Relaxed structures from a DFT study of Ru on Al's site in AlN (P63mc)

They can include metastable forms and reference structures, such as a clean host or a free molecule. Learned potentials proposed many of the starting structures, and made any amorphous part.

A periodic cell (Al79N80Ru, net moment 1 μB), relaxed in HSE06:
160
Lattice="-12.4285 0 0 6.2142 -5.3817 9.9579 -1.5536 13.4542 0" pbc="T T T"
Al -12.46 1.854 0.017
Al -9.292 1.853 0.016
Al -7.751 4.5 0.006
Al -4.663 4.481 0.004
Al -1.569 4.499 0.003
Al -12.431 7.159 0
Al -9.31 7.158 0.006
Al -6.209 7.177 0.005
Al -3.119 7.163 0.006
Al -10.867 9.809 0.016
Al -1.559 9.814 0.015
Al -7.766 9.858 0.002
Al -4.66 9.862 0.002
Al -9.299 12.55 0.009
Al -6.213 12.555 0.001
Al -3.126 12.555 0.01
N -10.873 -0.883 1.873
N -7.763 -0.898 1.9
N -4.66 -0.898 1.9
N -1.556 -0.896 1.9
N -9.311 1.808 1.906
N -6.213 1.791 1.897
N -3.109 1.792 1.898
N -0.01 1.809 1.907
N -10.875 4.484 1.9
N -7.761 4.491 1.91
N -4.661 4.485 1.907
N -1.559 4.487 1.903
N -9.315 7.166 1.91
N -6.211 7.175 1.909
N -3.113 7.169 1.91
N -0.001 7.168 1.902
N -10.874 9.849 1.907
N -7.765 9.862 1.907
N -4.661 9.864 1.907
N -1.553 9.851 1.907
Al -10.875 0.904 2.462
Al -7.768 0.896 2.489
Al -4.66 0.895 2.489
Al -1.554 0.898 2.49
Al -9.32 3.596 2.494
Al -6.213 3.582 2.489
Al -3.107 3.585 2.49
Al -0.002 3.597 2.496
Al -10.874 6.275 2.491
Al -7.76 6.28 2.507
Al -4.665 6.277 2.505
Al -1.556 6.277 2.494
Al -9.319 8.963 2.493
Al -6.212 8.966 2.5
Al -3.109 8.965 2.493
Al 0 8.961 2.496
Al -10.882 11.658 2.457
Al -7.766 11.659 2.489
Al -4.66 11.66 2.489
Al -1.545 11.66 2.457
N -9.326 -1.794 4.37
N -6.214 -1.791 4.386
N -3.106 -1.791 4.386
N 0.004 -1.794 4.37
N -7.768 0.897 4.387
N -4.66 0.895 4.388
N -1.553 0.898 4.388
N 1.553 0.897 4.374
N -9.323 3.59 4.39
N -6.214 3.58 4.386
N -3.105 3.584 4.388
N 0 3.592 4.394
N -7.758 6.282 4.417
N -4.669 6.28 4.416
N -1.554 6.276 4.393
N 1.554 6.277 4.391
N -9.322 8.968 4.389
N -6.213 8.964 4.412
N -3.106 8.968 4.39
N 0 8.965 4.394
Al -7.774 -0.898 4.968
Al -4.66 -0.898 4.979
Al -1.547 -0.897 4.969
Al 1.553 -0.896 4.966
Al -9.325 1.791 4.971
Al -6.215 1.787 4.978
Al -3.106 1.79 4.979
Al 0.003 1.793 4.972
Al -7.766 4.474 4.976
Al -4.661 4.472 4.975
Al -1.555 4.482 4.983
Al 1.554 4.484 4.983
Al -9.326 7.177 4.98
Al -6.213 7.18 5.02
Al -3.102 7.177 4.98
Al 0 7.173 4.981
Al -7.775 9.872 4.974
Al -4.653 9.873 4.975
Al -1.552 9.869 4.973
Al 1.552 9.869 4.972
N -6.23 -3.574 6.865
N -3.091 -3.574 6.867
N 0 -3.588 6.877
N 3.106 -3.588 6.875
N -7.776 -0.896 6.869
N -4.66 -0.9 6.879
N -1.544 -0.895 6.87
N 1.553 -0.899 6.871
N -6.215 1.783 6.878
N -3.104 1.785 6.878
N 0.004 1.794 6.875
N 3.103 1.788 6.872
N -7.766 4.464 6.868
N -4.66 4.461 6.867
N -1.555 4.48 6.884
N 1.556 4.483 6.883
N -9.328 7.177 6.875
N -3.099 7.175 6.876
N 0.001 7.173 6.879
N -6.212 7.186 6.988
Al -6.223 -1.782 7.467
Al -3.097 -1.782 7.468
Al 0.002 -1.795 7.465
Al 3.104 -1.794 7.464
Al -7.774 0.895 7.464
Al -4.659 0.893 7.47
Al -1.547 0.896 7.466
Al 1.552 0.892 7.466
Al -6.214 3.574 7.468
Al -3.104 3.574 7.474
Al 0.002 3.585 7.471
Al 3.105 3.576 7.471
Al -7.8 6.246 7.46
Al -4.626 6.243 7.461
Al -1.549 6.275 7.47
Al 1.55 6.277 7.471
Al -6.215 9.039 7.459
Al -3.107 8.969 7.466
Al 0 8.968 7.463
Al 3.107 8.971 7.466
N -4.664 -4.243 9.333
N -7.874 6.17 9.34
N -4.549 6.162 9.34
N -1.56 -4.488 9.37
N 1.553 -4.488 9.365
N 4.665 -4.484 9.369
N -6.237 -1.751 9.365
N -3.083 -1.752 9.367
N 0.002 -1.798 9.369
N 3.102 -1.795 9.368
N -4.657 0.897 9.37
N -1.54 0.9 9.368
N 1.548 0.887 9.369
N 4.649 0.901 9.367
N -6.214 3.563 9.367
N -3.092 3.557 9.373
N 0.003 3.585 9.371
N 3.093 3.561 9.372
N -1.541 6.271 9.369
N 1.545 6.274 9.369
Ru -6.21 7.233 9.735
Al 0.002 -3.592 9.955
Al 3.103 -3.589 9.955
Al -4.661 -0.894 9.955

A periodic cell (Al79N80Ru, charge -1, net moment 2 μB), relaxed in HSE06:
160
Lattice="-12.4285 0 0 6.2142 -5.3817 9.9579 -1.5536 13.4542 0" pbc="T T T"
Al -12.431 1.796 0.004
Al -9.316 1.792 0.003
Al -10.867 4.48 0.014
Al -7.765 4.482 0.002
Al -1.563 4.48 0.011
Al -12.428 7.116 0.024
Al -9.321 7.174 0.007
Al -6.214 7.174 0.007
Al -3.107 7.175 0.007
Al -10.827 9.895 0.026
Al -7.764 9.861 0.011
Al -4.664 9.862 0.011
Al -1.602 9.896 0.025
Al -12.428 12.559 0.006
Al -9.319 12.564 0.008
Al -6.215 12.556 0.001
Al -3.109 12.566 0.008
N -10.874 -0.881 1.903
N -7.742 -0.853 1.905
N -4.662 -0.896 1.902
N -1.577 -0.85 1.903
N -9.309 1.788 1.906
N -6.206 1.805 1.9
N -3.125 1.794 1.901
N -0.001 1.798 1.904
N -10.844 4.44 1.909
N -1.585 4.44 1.907
N -7.76 4.478 1.905
N -4.666 4.484 1.902
N 0.001 6.889 1.857
N -9.309 7.165 1.905
N -6.214 7.167 1.909
N -3.118 7.167 1.905
N -7.732 9.86 1.905
N -4.696 9.862 1.906
N -10.64 10.007 1.859
N -1.787 10.009 1.859
Ru -0.002 8.959 2.279
Al -10.874 0.905 2.489
Al -7.752 0.912 2.498
Al -4.666 0.892 2.493
Al -1.565 0.918 2.492
Al -9.305 3.573 2.501
Al -6.21 3.59 2.497
Al -3.126 3.575 2.499
Al 0 3.594 2.487
Al -10.855 6.242 2.503
Al -1.572 6.243 2.501
Al -7.765 6.271 2.497
Al -4.662 6.273 2.496
Al -9.291 8.969 2.502
Al -6.214 8.963 2.5
Al -3.136 8.971 2.501
Al -10.854 11.696 2.499
Al -7.77 11.654 2.485
Al -4.658 11.658 2.484
Al -1.574 11.698 2.499
N -9.317 -1.776 4.4
N -6.213 -1.796 4.391
N -3.108 -1.793 4.391
N -0.005 -1.776 4.4
N -7.759 0.905 4.403
N -4.666 0.897 4.398
N -1.558 0.906 4.394
N 1.554 0.903 4.392
N -9.311 3.584 4.404
N -6.213 3.587 4.399
N -3.118 3.585 4.403
N 0 3.588 4.392
N -7.765 6.271 4.402
N -4.663 6.272 4.401
N -1.565 6.266 4.4
N 1.565 6.266 4.401
N -9.307 8.964 4.402
N -6.214 8.966 4.402
N -3.121 8.965 4.401
N 0 8.967 4.411
Al 0 7.182 4.945
Al -1.546 9.863 4.942
Al 1.545 9.862 4.942
Al -7.763 -0.896 4.982
Al -4.662 -0.901 4.978
Al -1.557 -0.892 4.98
Al 1.554 -0.896 4.98
Al -9.32 1.791 4.984
Al -6.212 1.8 5
Al -3.11 1.792 4.985
Al 0 1.796 4.98
Al -7.761 4.481 4.999
Al -4.666 4.483 5
Al -1.556 4.481 4.982
Al 1.555 4.481 4.983
Al -9.323 7.174 4.983
Al -6.214 7.175 4.984
Al -3.105 7.175 4.982
Al -7.767 9.866 4.985
Al -4.662 9.867 4.983
N -6.212 -3.585 6.887
N -3.108 -3.586 6.884
N -0.002 -3.586 6.867
N 3.109 -3.587 6.867
N -7.763 -0.898 6.881
N -4.661 -0.9 6.878
N -1.556 -0.895 6.882
N 1.553 -0.895 6.882
N -6.213 1.803 6.907
N -3.105 1.79 6.879
N 0 1.792 6.881
N 3.105 1.79 6.879
N -7.758 4.479 6.907
N -4.669 4.479 6.907
N -1.553 4.48 6.881
N 1.554 4.48 6.881
N -9.321 7.174 6.882
N -6.214 7.178 6.88
N -3.106 7.174 6.881
N 0 7.169 6.871
Al 0 8.968 7.446
Al -6.214 -1.792 7.476
Al -3.107 -1.794 7.472
Al 0 -1.798 7.46
Al 3.107 -1.798 7.46
Al -7.773 0.893 7.472
Al -4.654 0.892 7.472
Al -1.552 0.896 7.473
Al 1.553 0.895 7.473
Al -6.214 3.587 7.534
Al -3.103 3.583 7.473
Al 0 3.586 7.472
Al 3.103 3.583 7.472
Al -7.768 6.286 7.472
Al -4.66 6.286 7.473
Al -1.551 6.278 7.466
Al 1.551 6.278 7.466
Al -6.214 8.971 7.474
Al -3.102 8.972 7.461
Al 3.102 8.973 7.463
N -4.66 -4.478 9.373
N -1.549 -4.48 9.364
N 1.552 -4.488 9.359
N 4.657 -4.477 9.365
N -6.214 -1.789 9.377
N -3.102 -1.797 9.369
N 0.001 -1.794 9.365
N 3.101 -1.797 9.363
N -4.644 0.885 9.357
N -1.55 0.894 9.372
N 1.55 0.895 9.372
N 4.644 0.886 9.357
N -3.093 3.577 9.357
N 0 3.583 9.367
N 3.093 3.578 9.357
N -7.768 6.299 9.357
N -4.66 6.298 9.358
N -1.555 6.275 9.371
N 1.555 6.277 9.371
N -6.214 3.586 9.488
Al 0.003 -3.588 9.954
Al 3.101 -3.588 9.955
Al 1.553 -0.899 9.957
